Relaxed point defects in Fe15Ir (Pm-3m)

Each is one defect in a periodic cell, named by the atoms that it adds and removes. Nearby atoms may have rearranged, and its site needn't be the most stable one. Unless it was free, the lattice is the bulk crystal's, which may come from another functional.

One interstitial H atom (Fe30HIr2, net moment 81.7 μB), relaxed in r2SCAN with the lattice free:
33
Lattice="-5.7763 -0.0009 -5.7756 0 5.7796 -5.7747 5.7763 -0.0009 -5.7756" pbc="T T T"
Fe 0.002 5.773 -14.46
Fe -1.419 4.351 -13
Fe 1.424 4.351 -13
Fe 0.002 2.889 -11.578
Fe -1.426 1.421 -10.151
Fe 1.431 1.421 -10.151
Fe -1.43 4.352 -10.157
Fe 1.434 4.352 -10.157
Fe -4.347 4.353 -10.14
Fe 4.352 4.353 -10.14
Fe 0.002 2.829 -8.717
Ir -2.889 2.886 -8.687
Ir 2.894 2.886 -8.687
H 0.002 4.329 -7.984
Fe -4.347 1.432 -7.224
Fe -1.425 1.423 -7.224
Fe 1.43 1.423 -7.224
Fe 4.352 1.432 -7.224
Fe -1.48 4.354 -7.192
Fe 1.485 4.354 -7.192
Fe -2.879 0.001 -5.794
Fe 0.002 0.001 -5.804
Fe 2.883 0.001 -5.794
Fe -2.892 2.89 -5.795
Fe 0.002 2.886 -5.787
Fe 2.897 2.89 -5.795
Fe -1.426 1.434 -4.376
Fe 1.43 1.434 -4.376
Fe -2.891 0 -2.91
Fe 2.896 0 -2.91
Fe 0.002 0.056 -2.94
Fe 0.002 2.898 -2.91
Fe 0.002 0.005 -0.011

One interstitial F atom (FFe60Ir4, net moment 166.3 μB), relaxed in r2SCAN with the lattice free:
65
Lattice="-5.7956 -5.8189 -5.7959 -5.7956 -5.8189 5.796 -5.7956 5.819 5.7959" pbc="T T T"
Fe -5.793 -3.366 -2.901
Ir -8.688 -2.932 -2.901
Fe -7.24 -7.257 -1.421
Fe -7.272 -4.437 -1.388
Fe -7.279 -1.437 -1.367
Fe -4.307 -1.437 -1.367
Fe -8.697 -8.718 -0.002
Fe -8.692 -5.826 0.002
Fe -8.684 -2.899 -0.004
Fe -5.793 -2.941 0.019
Fe -2.902 -2.899 -0.004
Fe -10.103 -7.256 1.361
Fe -7.219 -4.384 1.44
Fe -4.368 -4.384 1.44
Fe -10.111 -4.323 1.385
Fe -10.142 -1.438 1.415
Fe -7.209 -1.431 1.429
Fe -4.377 -1.431 1.429
Fe -1.445 -1.438 1.415
Fe -10.11 1.382 1.382
Fe -1.476 1.382 1.382
F -11.589 -7.288 2.895
Fe -8.674 -5.793 2.895
Fe -11.589 -5.394 2.895
Fe -11.589 -2.87 2.895
Ir -8.675 -2.889 2.895
Fe -5.793 -2.907 2.895
Ir -2.911 -2.889 2.895
Fe -11.589 -0.046 2.895
Fe -8.671 -0.015 2.895
Fe -5.793 0.006 2.895
Fe -2.915 -0.015 2.895
Ir -8.694 2.887 2.895
Fe -7.219 -4.384 4.35
Fe -4.368 -4.384 4.35
Fe -13.066 -4.323 4.405
Fe -10.111 -4.323 4.405
Fe -10.142 -1.438 4.375
Fe -7.209 -1.431 4.361
Fe -4.377 -1.431 4.361
Fe -10.11 1.382 4.408
Fe -7.221 1.441 4.358
Fe -4.366 1.441 4.358
Fe -14.486 -5.826 5.788
Fe -11.589 -5.789 5.809
Fe -8.692 -5.826 5.788
Fe -11.589 -2.884 5.811
Fe -8.684 -2.899 5.794
Fe -5.793 -2.941 5.771
Fe -11.589 -0.025 5.817
Fe -8.69 -0.007 5.798
Fe -5.793 0.03 5.777
Fe -5.793 2.935 5.775
Fe -13.016 -4.378 7.228
Fe -10.161 -4.378 7.228
Fe -13.024 -1.442 7.242
Fe -10.153 -1.442 7.242
Fe -7.279 -1.437 7.157
Fe -7.27 1.496 7.181
Fe -11.589 -2.907 8.691
Fe -11.589 -0.006 8.691
Fe -8.708 0.026 8.691
Fe -13.024 -1.442 10.14
Fe -10.153 -1.442 10.14
Fe -11.589 -0.025 11.565

One interstitial B atom (BFe60Ir4, net moment 163.5 μB), relaxed in r2SCAN with the lattice free:
65
Lattice="5.7645 5.8388 5.7644 -5.7644 5.8388 -5.7645 -5.7645 5.8388 5.7645" pbc="T T T"
Fe -7.162 7.258 -4.357
Fe -7.162 7.292 -1.459
Fe -4.343 7.25 -1.453
Fe -8.606 11.595 -0.055
Fe -2.869 2.919 0.001
Fe -5.757 5.839 -0.011
Fe -2.883 5.84 -0.009
Fe -8.62 8.758 -0.037
Fe -5.742 8.758 -0.025
Fe -2.904 8.758 -0.033
Fe -4.338 4.394 1.41
Fe -1.398 4.42 1.408
Fe -7.16 7.307 1.41
Fe -4.336 7.284 1.408
Fe -1.449 7.31 1.406
Fe -7.16 10.209 1.41
Fe -4.336 10.232 1.408
Fe -1.449 10.206 1.406
Fe -10.092 12.727 1.419
Fe -7.199 13.089 1.402
Ir -2.86 2.919 2.846
Fe 0.016 2.919 2.854
Fe -5.755 5.837 2.863
Fe -2.883 5.839 2.863
Fe -0.037 5.922 2.905
Ir -8.626 8.758 2.884
Fe -5.744 8.758 2.877
Ir -2.9 8.758 2.886
Fe -0.018 8.758 2.89
Fe -8.606 11.605 2.905
Fe -0.037 11.595 2.905
Fe -5.755 11.679 2.863
Fe -2.883 11.678 2.863
Fe -1.398 4.386 4.305
Fe 1.421 4.428 4.311
Fe -7.166 7.288 4.345
Fe -4.338 7.258 4.348
Fe -1.441 7.292 4.348
Fe -7.166 10.229 4.345
Fe -1.441 10.225 4.348
Fe -4.338 10.259 4.348
Fe -7.206 13.129 4.304
Fe -4.339 13.149 4.297
Fe 1.428 7.307 4.35
Fe 1.428 10.209 4.35
Fe -5.795 11.758 5.715
Fe -2.841 11.76 5.709
Fe -5.788 14.597 5.722
Fe -5.795 17.436 5.715
Fe 0.007 5.839 5.753
Fe 2.881 5.837 5.755
Fe -5.757 8.758 5.753
Fe -2.892 8.758 5.762
Fe -0.007 8.758 5.768
Fe 1.427 7.284 7.174
B -4.355 8.758 7.155
Fe -1.435 10.266 7.167
Fe -4.327 10.628 7.183
Fe -4.343 13.186 7.167
Fe -4.343 16.008 7.167
Ir -2.902 8.758 8.608
Fe -0.014 8.758 8.606
Fe -2.841 11.75 8.669
Fe -1.442 10.226 10.068
Fe 1.425 10.206 10.062

One interstitial N atom (Fe60Ir4N, net moment 162.9 μB), relaxed in r2SCAN with the lattice free:
65
Lattice="-5.7648 -5.7648 -5.8146 -5.7648 -5.7648 5.8146 -5.7648 5.7648 5.8146" pbc="T T T"
Fe -5.771 -5.756 -2.918
Fe -5.771 -2.894 -2.894
Fe -7.206 -7.163 -1.447
Fe -7.206 -4.349 -1.447
Fe -7.214 -1.434 -1.447
Fe -4.328 -1.434 -1.447
Fe -11.536 -8.635 0.017
Fe -8.683 -8.609 -0.026
Fe -8.657 -5.756 0.017
Fe -5.771 -5.756 -0.009
Fe -11.536 -2.877 0.017
Fe -8.683 -2.903 -0.026
Fe -5.771 -2.899 -0.035
Fe -11.536 -5.756 0.303
Fe -7.225 -1.445 1.348
Fe -4.318 -1.445 1.348
Fe -10.113 -10.095 1.426
Fe -7.197 -7.179 1.426
Fe -7.197 -4.333 1.426
Fe -4.345 -4.333 1.426
Fe -10.113 -1.417 1.426
Fe -1.429 -1.417 1.426
Fe -12.98 -7.2 1.496
Fe -10.092 -7.2 1.496
Fe -12.98 -4.312 1.496
Fe -10.092 -4.312 1.496
Fe -5.771 0.009 2.556
Fe -8.633 -5.756 2.921
Fe -5.771 -5.756 2.897
Fe -11.536 -2.853 2.921
Fe -5.771 -2.871 2.868
Ir -8.63 -2.85 2.909
Ir -2.913 -2.85 2.909
Fe -8.651 0.009 2.868
Fe -2.892 0.009 2.868
Ir -8.63 2.867 2.909
Ir -2.913 2.867 2.909
Fe -11.536 -5.756 2.956
N -5.771 0.009 4.344
Fe -12.979 -4.313 4.368
Fe -10.093 -4.313 4.368
Fe -7.178 -4.321 4.367
Fe -4.364 -4.321 4.367
Fe -10.101 -1.398 4.367
Fe -7.16 -1.38 4.364
Fe -4.382 -1.38 4.364
Fe -10.101 1.416 4.367
Fe -7.16 1.398 4.364
Fe -4.382 1.398 4.364
Fe -11.536 -5.756 5.748
Fe -14.444 -5.756 5.779
Fe -8.628 -5.756 5.779
Fe -5.771 -5.756 5.806
Fe -11.536 -2.848 5.779
Fe -8.625 -2.845 5.789
Fe -8.65 0.009 5.832
Fe -8.625 2.862 5.789
Fe -12.99 -4.302 7.162
Fe -10.082 -4.302 7.162
Fe -7.194 -4.33 7.241
Fe -10.11 -1.414 7.241
Fe -11.536 -2.876 8.683
Fe -8.674 0.009 8.736
Fe -12.943 -1.426 10.182
Fe -10.129 -1.426 10.182

One interstitial O atom (Fe60Ir4O, net moment 164.5 μB), relaxed in r2SCAN with the lattice free:
65
Lattice="-5.7727 -5.7727 -5.8264 -5.7727 -5.7727 5.8264 -5.7727 5.7727 5.8264" pbc="T T T"
Fe -5.779 -5.764 -2.923
Fe -5.779 -2.901 -2.896
Fe -7.217 -7.171 -1.449
Fe -7.217 -4.356 -1.449
Fe -7.224 -1.435 -1.45
Fe -4.335 -1.435 -1.45
Fe -11.552 -8.653 0.024
Fe -8.689 -8.627 -0.023
Fe -8.663 -5.764 0.024
Fe -5.779 -5.764 -0.008
Fe -11.552 -2.875 0.024
Fe -8.689 -2.901 -0.023
Fe -5.779 -2.908 -0.04
Fe -11.552 -5.764 0.347
Fe -7.245 -1.457 1.341
Fe -4.313 -1.457 1.341
Fe -10.128 -10.11 1.43
Fe -7.206 -7.188 1.43
Fe -7.206 -4.34 1.43
Fe -4.352 -4.34 1.43
Fe -10.128 -1.418 1.43
Fe -1.43 -1.418 1.43
Fe -13.004 -7.216 1.505
Fe -10.1 -7.216 1.505
Fe -13.004 -4.312 1.505
Fe -10.1 -4.312 1.505
Fe -5.779 0.009 2.503
Fe -8.642 -5.764 2.93
Fe -5.779 -5.764 2.903
Fe -11.552 -2.854 2.93
Ir -8.646 -2.858 2.914
Fe -5.779 -2.88 2.867
Ir -2.912 -2.858 2.914
Fe -8.668 0.009 2.867
Fe -2.89 0.009 2.867
Ir -8.646 2.876 2.914
Ir -2.912 2.876 2.914
Fe -11.552 -5.764 2.957
O -5.779 0.009 4.349
Fe -12.996 -4.319 4.377
Fe -10.107 -4.319 4.377
Fe -7.187 -4.326 4.377
Fe -4.372 -4.326 4.377
Fe -10.114 -1.399 4.377
Fe -7.197 -1.409 4.377
Fe -4.361 -1.409 4.377
Fe -10.114 1.416 4.377
Fe -7.197 1.427 4.377
Fe -4.361 1.427 4.377
Fe -14.469 -5.764 5.787
Fe -11.552 -5.764 5.761
Fe -8.635 -5.764 5.787
Fe -5.779 -5.764 5.818
Fe -8.642 -2.854 5.803
Fe -11.552 -2.847 5.787
Fe -8.642 2.872 5.803
Fe -8.668 0.009 5.851
Fe -13.018 -4.298 7.167
Fe -10.086 -4.298 7.167
Fe -7.203 -4.337 7.257
Fe -10.125 -1.415 7.257
Fe -11.552 -2.875 8.694
Fe -8.689 0.009 8.757
Fe -12.959 -1.429 10.203
Fe -10.144 -1.429 10.203

One interstitial C atom (CFe60Ir4, net moment 162.1 μB), relaxed in r2SCAN with the lattice free:
65
Lattice="-5.7566 -5.8279 -5.7565 -5.7566 -5.8278 5.7566 -5.7565 5.8279 5.7565" pbc="T T T"
Fe -5.754 -2.938 -2.892
Fe -7.189 -7.267 -1.407
Fe -7.176 -4.386 -1.423
Fe -4.332 -4.386 -1.423
Fe -8.642 -5.798 -0.003
Fe -5.754 -5.825 -0.003
Fe -8.61 -2.888 -0.003
Fe -5.754 -2.911 -0.003
Fe -2.898 -2.888 -0.003
Fe -8.607 -0.025 -0.003
Fe -2.901 -0.025 -0.003
Fe -10.121 -7.261 1.387
Fe -7.189 -7.267 1.402
Fe -7.176 -4.386 1.417
Fe -4.332 -4.386 1.417
Fe -10.069 -4.314 1.439
Fe -10.069 -1.44 1.439
Fe -7.159 -1.439 1.432
Fe -4.35 -1.439 1.432
Fe -1.44 -1.44 1.439
Fe -10.058 1.361 1.45
Fe -1.45 1.361 1.45
Fe -8.661 -5.84 2.847
Ir -8.658 -8.73 2.85
Fe -11.511 -5.798 2.866
Fe -11.511 -2.888 2.897
Ir -8.607 -2.903 2.901
Fe -5.754 -2.938 2.886
Ir -2.901 -2.903 2.901
Fe -11.511 -0.025 2.901
Fe -8.604 -0.012 2.904
Fe -5.754 0.029 2.884
Fe -2.904 -0.012 2.904
Fe -12.915 -7.267 4.319
Fe -10.106 -7.267 4.319
Fe -7.196 -7.268 4.312
Fe -7.207 -4.466 4.301
Fe -12.931 -4.386 4.332
Fe -10.09 -4.386 4.332
Fe -10.076 -1.439 4.349
Fe -7.196 1.514 4.312
Fe -4.312 1.513 4.312
Fe -7.144 -1.433 4.364
Fe -4.364 -1.433 4.364
Fe -11.511 -5.825 5.754
Fe -5.754 -3.266 5.754
Fe -14.4 -2.938 5.754
Fe -11.511 -2.911 5.754
Fe -8.622 -2.938 5.754
C -5.754 -1.479 5.754
Fe -8.623 0.029 5.754
Fe -5.754 0.311 5.754
Fe -5.754 2.976 5.754
Fe -5.754 5.769 5.754
Fe -7.144 -1.433 7.143
Fe -12.931 -4.386 7.176
Fe -10.09 -4.386 7.176
Fe -10.076 -1.439 7.158
Fe -7.196 1.514 7.195
Fe -11.511 -2.888 8.61
Ir -8.607 -2.903 8.607
Fe -11.511 -0.025 8.607
Fe -8.604 -0.012 8.604
Fe -10.069 -1.44 10.068
Fe -10.058 1.362 10.058

One interstitial Cl atom (ClFe60Ir4, net moment 165.7 μB), relaxed in r2SCAN with the lattice free:
65
Lattice="-5.8007 -5.8576 -5.8071 -5.8007 -5.8575 5.8072 -5.8006 5.8576 5.8071" pbc="T T T"
Fe -5.81 -5.865 -2.932
Fe -10.142 -7.305 -1.455
Fe -7.255 -7.305 -1.455
Fe -7.242 -4.408 -1.448
Fe -8.699 -8.781 -0.021
Fe -11.573 -8.741 -0.021
Fe -11.569 -5.885 -0.021
Fe -8.699 -5.858 -0.021
Fe -5.829 -5.885 -0.021
Fe -5.818 -2.973 -0.021
Fe -8.699 -2.924 -0.021
Cl -2.898 -1.456 -0.021
Fe -10.164 -10.263 1.405
Fe -13.012 -7.299 1.438
Fe -10.142 -7.305 1.414
Fe -7.255 -7.305 1.414
Fe -10.155 -4.408 1.407
Fe -7.242 -4.408 1.407
Fe -10.163 -1.438 1.389
Fe -7.234 -1.438 1.389
Fe -12.972 -10.166 1.474
Fe -12.978 -4.496 1.479
Fe -12.943 -1.448 1.503
Fe -4.454 -1.448 1.503
Fe -8.699 -0.022 2.849
Ir -14.499 -8.753 2.909
Fe -11.591 -8.768 2.896
Fe -14.499 -5.88 2.916
Fe -11.587 -5.864 2.89
Fe -5.81 -5.865 2.89
Fe -8.699 -5.815 2.864
Fe -11.607 -2.911 2.869
Ir -8.699 -2.895 2.857
Fe -5.791 -2.911 2.869
Fe -5.786 -0.007 2.875
Fe -2.898 0.043 2.902
Ir -8.699 2.884 2.871
Fe -10.255 -7.306 4.263
Fe -10.225 -4.309 4.292
Fe -7.172 -4.309 4.292
Fe -10.186 -1.441 4.327
Fe -7.211 -1.441 4.327
Fe -10.219 1.362 4.287
Fe -7.178 1.362 4.287
Fe -15.963 -7.295 4.377
Fe -13.035 -7.295 4.377
Fe -13.034 -4.406 4.36
Fe -4.364 -4.406 4.36
Fe -4.354 1.45 4.359
Fe -14.499 -5.849 5.786
Fe -11.61 -5.812 5.786
Fe -5.787 -5.812 5.786
Fe -8.699 -5.281 5.786
Fe -11.625 -2.884 5.786
Fe -8.699 -2.845 5.786
Fe -8.699 -0.073 5.786
Fe -8.699 2.356 5.786
Fe -5.779 2.885 5.786
Fe -13.034 -4.406 7.212
Fe -10.186 -1.441 7.245
Fe -10.225 -4.309 7.281
Fe -10.219 1.362 7.286
Fe -11.607 -2.911 8.703
Ir -8.699 2.884 8.702
Fe -12.943 -1.448 10.07

One interstitial He atom (Fe60HeIr4, net moment 163.4 μB), relaxed in r2SCAN with the lattice free:
65
Lattice="-5.7879 -5.7808 -5.7717 -5.7879 -5.7808 5.7717 -5.7849 5.7779 5.7717" pbc="T T T"
Fe -4.466 -4.358 -4.203
Fe -5.808 -5.791 -2.864
Fe -5.806 -2.883 -2.869
Fe -7.199 -7.184 -1.44
Fe -7.222 -4.352 -1.423
Fe -7.196 -1.453 -1.438
Fe -4.35 -1.435 -1.425
Fe -1.436 -1.431 -1.425
Fe -8.584 -8.484 0
Fe -8.683 -5.763 0
Fe -5.781 -5.772 0
Fe -8.683 -2.911 0
Fe -5.781 -2.899 0
Fe -8.596 -0.163 0
Fe -5.771 -0.009 0
Fe -2.902 -0.006 0
Fe -0.034 -0.012 0
Fe -10.156 -7.204 1.43
Fe -7.199 -7.184 1.44
Fe -10.152 -4.356 1.427
Fe -7.222 -4.352 1.423
Fe -7.196 -1.453 1.438
Fe -10.156 -1.437 1.43
Fe -4.35 -1.435 1.425
Fe -1.436 -1.431 1.425
Fe -7.169 1.425 1.448
Fe -4.354 1.423 1.425
Fe -1.45 1.423 1.426
Fe -14.461 -5.786 2.884
Fe -11.57 -5.785 2.882
Fe -8.69 -5.78 2.884
Fe -5.808 -5.791 2.864
Ir -14.46 -2.893 2.892
Fe -11.569 -2.894 2.884
Ir -8.688 -2.894 2.884
Fe -5.806 -2.883 2.869
Fe -8.674 -0.006 2.888
Fe -5.782 -0.004 2.89
Fe -2.902 0 2.888
Fe -5.781 2.887 2.888
Ir -2.9 2.887 2.887
Fe -4.466 -4.358 4.203
Fe -12.957 -4.356 4.324
Fe -10.142 -4.358 4.347
Fe -7.238 -4.358 4.346
Fe -10.138 -1.426 4.348
Fe -7.224 -1.427 4.345
Fe -4.368 -1.423 4.341
Fe -7.218 1.426 4.347
Fe -4.364 1.425 4.344
Fe -4.368 4.344 4.342
Fe -10.138 1.428 4.356
He -15.094 -4.313 5.772
Fe -11.558 -2.885 5.772
Fe -8.689 -2.888 5.772
Fe -5.827 -2.877 5.772
Fe -8.676 -0.004 5.772
Fe -5.792 0.001 5.772
Fe -8.675 2.884 5.772
Fe -5.789 2.882 5.772
Fe -10.138 -1.426 7.195
Fe -7.224 -1.427 7.198
Fe -10.138 1.428 7.188
Fe -7.218 1.426 7.196
Ir -14.46 -2.893 8.651

One interstitial Ni atom (Fe60Ir4Ni, net moment 167.8 μB), relaxed in r2SCAN with the lattice free:
65
Lattice="-5.8176 -5.8806 -5.8176 -5.7679 -5.8806 5.7679 -5.7678 5.8807 5.7679" pbc="T T T"
Fe -5.789 -2.94 -2.831
Fe -7.233 -4.424 -1.468
Fe -8.646 -5.822 -0.093
Fe -8.668 -2.94 -0.053
Fe -8.646 -0.058 -0.093
Fe -5.792 -2.94 -0.035
Fe -2.922 -2.94 -0.014
Fe -2.93 -0.044 0.024
Ni -10.785 -8.821 0.743
Fe -7.215 -7.325 1.387
Fe -10.141 -4.37 1.388
Fe -7.211 -4.435 1.388
Fe -4.353 -4.423 1.408
Fe -10.141 -1.511 1.388
Fe -4.353 -1.458 1.408
Fe -7.211 -1.446 1.388
Fe -10.054 -6.969 1.475
Fe -10.054 1.088 1.475
Ir -8.731 -8.821 2.798
Fe -5.799 -2.94 2.78
Fe -5.736 0.044 2.83
Fe -8.67 -5.881 2.859
Fe -11.621 -5.822 2.882
Fe -11.581 -2.94 2.86
Ir -8.63 -2.94 2.899
Ir -2.906 -2.94 2.899
Fe -11.621 -0.058 2.882
Fe -8.67 0 2.859
Fe -2.883 0 2.878
Fe -7.316 -4.719 4.212
Fe -7.316 -1.161 4.212
Fe -13.001 -7.337 4.3
Fe -10.142 -7.325 4.314
Fe -12.996 -4.424 4.295
Fe -10.141 -4.435 4.317
Fe -12.996 -1.456 4.295
Fe -10.141 -1.446 4.317
Fe -10.142 1.444 4.314
Fe -7.222 1.51 4.306
Fe -4.337 1.481 4.325
Fe -7.222 4.371 4.306
Fe -4.337 4.399 4.325
Fe -4.375 -4.407 4.369
Fe -4.375 -1.473 4.369
Fe -6.409 -2.94 5.12
Fe -11.558 -5.881 5.738
Fe -14.359 -2.94 5.739
Fe -11.563 -2.94 5.737
Fe -8.749 -2.94 5.73
Fe -11.558 0 5.738
Fe -5.782 0.068 5.746
Fe -5.782 5.813 5.746
Fe -8.698 0.044 5.792
Fe -5.773 2.94 5.755
Fe -12.983 -4.437 7.155
Fe -10.12 -4.423 7.176
Fe -7.16 -4.407 7.153
Fe -10.12 -1.458 7.176
Fe -7.16 -1.473 7.153
Fe -7.203 1.481 7.192
Fe -7.203 4.399 7.192
Fe -11.542 -2.94 8.606
Ir -8.629 -2.94 8.622
Fe -11.504 -0.044 8.598
Fe -8.651 0 8.645

One interstitial Mg atom (Fe60Ir4Mg, net moment 166.1 μB), relaxed in r2SCAN with the lattice free:
65
Lattice="5.837 5.8114 -5.7638 -5.834 5.7615 -5.8107 -5.787 5.8628 5.8657" pbc="T T T"
Fe -2.682 11.51 -8.78
Fe -0.028 8.707 -8.697
Fe 1.427 7.251 -7.235
Fe -1.425 10.146 -7.198
Fe 1.437 10.189 -7.203
Fe -4.133 13.756 -6.518
Fe -2.927 5.814 -5.83
Fe -2.934 8.705 -5.801
Fe 0.001 8.734 -5.792
Fe -2.971 11.624 -5.811
Fe 1.423 4.403 -4.355
Fe 1.481 7.222 -4.431
Fe -4.406 7.252 -4.375
Fe -1.524 7.288 -4.447
Fe -1.468 10.243 -4.369
Fe -4.402 10.19 -4.347
Fe -1.392 13.046 -4.274
Fe -4.369 16.007 -4.323
Fe -4.387 13.107 -4.236
Fe -0.337 5.697 -3.101
Ir -2.929 2.905 -2.915
Fe -5.825 5.799 -2.923
Fe -2.967 5.812 -2.912
Fe -5.825 8.72 -2.891
Ir -2.909 8.741 -2.877
Fe -5.811 11.648 -2.86
Mg 0.033 8.734 -2.821
Ir 2.895 8.744 -2.846
Fe -2.908 11.656 -2.849
Fe 1.277 6.513 -2.047
Fe -7.211 10.252 -1.463
Fe 1.413 4.269 -1.442
Fe -1.47 4.368 -1.402
Fe -1.496 7.23 -1.379
Fe -7.261 7.26 -1.427
Fe -4.399 7.267 -1.426
Fe -4.376 10.229 -1.408
Fe -10.166 10.312 -1.366
Fe -1.493 10.301 -1.387
Fe -7.24 13.099 -1.39
Fe -0.029 0.038 -0.014
Fe -2.925 2.926 -0.015
Fe -0.017 2.916 0.013
Fe -5.824 5.834 -0.006
Fe -2.921 5.841 0.017
Fe 0.029 5.869 0.039
Fe -5.78 8.757 0.027
Fe -2.928 8.764 0.046
Fe -5.801 11.676 0.029
Fe -0.197 8.866 0.137
Fe -2.881 11.683 0.059
Fe -8.381 8.921 0.176
Fe -1.424 1.501 1.4
Fe -4.356 4.437 1.408
Fe -1.432 4.416 1.456
Fe -4.375 7.283 1.47
Fe -1.447 7.275 1.495
Fe -7.246 10.239 1.474
Fe -1.414 10.252 1.495
Fe -5.815 5.857 2.919
Fe -2.894 5.873 2.928
Fe -5.817 8.756 2.941
Ir -2.88 8.767 2.949
Fe -7.247 7.304 4.402
Fe -4.372 7.309 4.41
